Relaxed surfaces of Al8FeSi7O28 (P1)

Miller indices refer to the conventional cell with roughly a = 6.9 Å, b = 9.5 Å, c = 7.7 Å, alpha = 113.6°, beta = 90.0°, gamma = 89.9°. A slab's termination, or an adsorbate's site, needn't be the most stable one. Unless it was free, the lattice is the bulk crystal's, which may come from another functional.

A (1-11) slab (24 Al, 3 Fe, 84 O and 21 Si atoms, net moment 12 μB), relaxed in r2SCAN with the first 46 atoms held:
132
Lattice="9.6049 0 0 -2.9606 9.8396 0 0 0 28.2945" pbc="T T F"
O 5.582 9.789 11.276
O 7.711 2.375 12.044
O -0.333 4.993 12.088
O 6.278 7.326 12.08
O 1.149 0.077 12.155
Al -1.835 6.152 12.161
Al -0.364 1.234 12.307
O 2.313 4.705 12.268
O 0.781 9.513 12.281
O 5.096 3.064 12.475
O 3.698 8.009 12.616
Al 4.053 4.435 12.78
Al 2.532 9.297 12.82
Si 6.426 2.444 13.09
Si 0.94 5.015 13.15
Si 2.421 0.044 13.186
Si 5.049 7.408 13.198
O 6.145 0.937 13.695
O 4.773 5.855 13.713
O 2.624 1.545 13.777
O 1.107 6.51 13.771
O 7.751 6.057 13.923
O 9.026 1.038 14.026
O 6.928 3.354 14.335
O 0.672 3.945 14.298
O -0.811 8.818 14.329
O 3.537 3.918 14.544
O 5.615 8.275 14.456
O 2.038 8.836 14.601
Si 3.188 2.389 15.042
Fe 7.242 4.913 15.078
Si 1.676 7.299 15.075
Si 5.783 9.753 15.116
Al 5.647 0.464 15.482
Al 4.135 5.337 15.509
O 4.494 1.749 15.676
O 2.988 6.62 15.653
O 7.385 0.228 16.012
Al 0.478 3.705 16.021
Al -1.011 8.564 16.031
O 1.951 2.496 16.135
O 5.806 5.139 16.141
O 0.475 7.396 16.212
O -2.545 9.712 16.17
O -0.989 4.833 16.25
O -0.293 2.37 17.054
O 4.727 7.117 7.017
O 7.718 5.671 7.133
O 6.38 2.508 7.331
O 0.753 4.66 7.281
O -0.787 9.672 7.308
O 2.147 8.303 7.414
O 9.14 1.008 7.453
O 3.735 3.442 7.5
Al 6.21 6.411 7.584
Al 0.845 9.404 7.918
Al 7.964 2.177 8.046
Al 2.354 4.417 7.977
Si -0.605 5.149 8.019
Si 3.435 7.478 7.989
Si 0.878 0.372 8.164
Si 4.986 2.632 8.164
O 2.948 6.011 8.637
O 4.485 1.105 8.653
O 1.428 1.732 8.904
O -1.073 3.805 8.972
O -0.242 6.398 8.99
O 5.964 6.059 9.212
O 4.039 8.332 9.239
O -2.456 9.052 9.26
O 5.376 3.448 9.537
O 7.445 1.584 9.619
O 0.485 8.911 9.639
O 1.999 4.048 9.735
Fe 7.18 0.008 10.124
Si 5.667 4.87 10.212
Si 0.212 7.381 10.184
Si 1.737 2.505 10.259
Al 4.043 0.548 10.571
Al 2.63 5.548 10.557
O 3.016 1.891 10.945
O 1.545 6.858 10.861
Al 8.475 3.637 10.965
Al -2.568 8.682 11
O 5.691 0.278 11.118
O 4.342 5.266 11.094
O 0.374 2.541 11.193
O 7.027 4.802 11.154
O -1.104 7.476 11.163
O 2.653 0.071 17.066
O 1.207 5.021 17.093
O -1.766 7.254 17.144
O 3.832 4.497 17.158
O 2.404 9.496 17.161
Al 1.202 1.222 17.301
O 6.568 2.849 17.258
O 5.162 7.838 17.322
Al -0.257 6.126 17.355
Al 5.533 4.18 17.73
Al 4.107 9.175 17.708
Si 7.921 2.395 17.952
Si 6.444 7.239 18.049
Si 1.024 9.743 18.031
Si 2.528 4.881 18.06
O 7.69 0.866 18.572
O 6.201 5.691 18.581
O 2.837 6.3 18.741
O 4.204 1.29 18.804
O 0.739 8.393 18.797
O 2.232 3.632 18.938
O 8.231 3.466 19.093
O 1.16 1.172 19.215
O -0.285 5.932 19.322
O 6.716 8.102 19.376
O 5.157 3.664 19.585
O 3.719 8.634 19.568
Si 4.604 2.152 20.146
Si 3.266 7.086 20.118
Al 1.681 2.685 20.234
Si -0.826 4.519 20.197
Al 0.363 7.506 20.21
Al 7.212 0.389 20.281
Al 5.837 5.229 20.309
Fe -2.271 9.438 20.344
O 5.896 1.398 20.789
O 4.537 6.312 20.763
O 0.386 3.729 20.913
O -0.85 8.615 20.937
O 8.806 0.243 21.023
O 3.243 2.302 21.002
O 7.449 5.02 20.987
O 1.907 7.208 20.982

A (10-1) slab (24 Al, 3 Fe, 84 O and 21 Si atoms, net moment 12 μB), relaxed in r2SCAN with the first 46 atoms held:
132
Lattice="9.6165 0 0 3.0594 9.9634 0 0 0 28.148" pbc="T T F"
O 7.348 2.381 11.265
O 5.111 2.571 11.976
O 8.266 4.85 11.995
O 6.74 7.521 12.042
O 9.732 9.903 12.049
O 9.338 0.292 12.189
Al 6.635 3.753 12.182
O 10.898 5.214 12.197
Al 8.224 8.734 12.2
O 2.605 1.787 12.543
O 4.178 6.787 12.575
Al 1.459 0.501 12.713
Al 3.03 5.478 12.758
Si 7.955 0.073 13.077
Si 3.932 2.445 13.113
Si 9.522 4.904 13.079
Si 5.506 7.45 13.151
O 3.613 3.969 13.621
O 5.174 9.008 13.607
O 9.705 3.422 13.73
O 11.182 8.592 13.794
O 6.438 4.037 13.874
O 7.998 8.978 13.906
O 7.684 1.19 14.177
O 9.21 6.006 14.18
O 4.538 1.615 14.374
O 6.069 6.615 14.43
O 0.93 1.011 14.488
O 2.491 5.88 14.497
Si 4.704 0.132 15.008
Si 10.24 2.556 15
Si 6.19 5.105 15.021
Fe 11.815 7.569 15.072
Al 3.097 4.456 15.395
Al 4.707 9.556 15.364
O 1.96 3.155 15.624
O 3.734 8.101 15.585
Al 7.52 1.272 15.917
O 4.831 4.761 15.905
Al 8.971 6.249 15.895
O 6.408 9.807 15.911
O 5.988 0.138 16.037
O 9.01 2.465 16.108
O 7.474 5.081 16.054
O 10.401 7.392 16.172
O 8.164 7.582 16.883
O 5.422 7.415 7.219
O 7.835 0.184 7.3
O 3.9 2.426 7.281
O 9.377 5.18 7.305
O 2.751 6.455 7.429
O 8.313 8.889 7.383
O 1.198 1.495 7.521
O 6.899 3.804 7.556
Al 9.48 0.401 7.946
Al 11.025 5.425 7.906
Al 5.482 2.779 8.048
Al 6.984 7.825 7.98
Si 2.513 2.273 8.12
Si 4.044 7.236 8.061
Si 9.551 9.668 8.093
Si 8.062 4.754 8.173
O 2.012 3.84 8.631
O 3.518 8.75 8.625
O 7.527 6.207 8.938
O 5.998 1.133 8.971
O 10.047 8.586 9.2
O 6.443 8.679 9.348
O 4.928 3.676 9.383
O 4.47 6.399 9.41
O 2.944 1.433 9.468
O 8.67 3.978 9.487
O 10.672 5.969 9.631
O 9.086 0.822 9.66
Si 3.122 0.011 10.186
Si 4.685 5.009 10.172
Si 10.403 7.471 10.286
Fe 8.93 2.499 10.381
Al 1.66 4.426 10.469
Al 3.13 9.295 10.506
Al 5.906 1.26 10.932
O 0.893 2.865 10.876
Al 7.513 6.223 10.938
O 11.742 7.949 10.995
O 3.328 4.755 11.059
O 6.024 5.129 11.133
O 4.817 9.669 11.054
O 4.46 0.11 11.157
O 9.013 7.36 11.195
O 9.748 4.885 16.872
O 11.277 9.824 16.904
O 6.754 2.594 16.962
O 1.276 0.337 17.056
O 2.809 5.213 17.102
Al 8.24 3.808 17.167
O 5.522 6.94 17.222
Al 9.71 8.728 17.163
O 4.069 2.004 17.288
Al 2.98 0.687 17.639
Al 4.504 5.578 17.599
Si 5.421 2.525 17.935
Si 11.003 5.066 17.922
Si 6.839 7.536 17.862
Si 12.595 9.915 17.899
O 6.618 9.081 18.404
O 5.172 4.075 18.478
O 10.757 6.454 18.621
O 3.231 8.485 18.579
O 9.194 1.154 18.873
O 1.482 3.766 18.882
O 8.128 4.191 18.909
O 5.838 1.513 19.124
O 9.675 8.857 19.098
O 7.205 6.709 19.169
O 2.606 1.097 19.484
O 4.138 6.148 19.466
Si 7.78 5.401 19.974
Si 3.617 7.68 19.963
Si 6.129 0.218 20.068
Al 10.282 7.184 20.08
Fe 2.1 2.762 20.222
Al 4.892 4.646 20.184
Al 6.233 9.477 20.15
Al 8.814 1.537 20.466
O 4.877 8.473 20.625
O 3.594 3.548 20.716
O 9.062 6.08 20.728
O 6.486 4.876 20.84
O 11.853 7.574 20.806
O 7.843 9.705 20.82
O 7.391 0.716 20.98
O 10.23 2.302 21.1
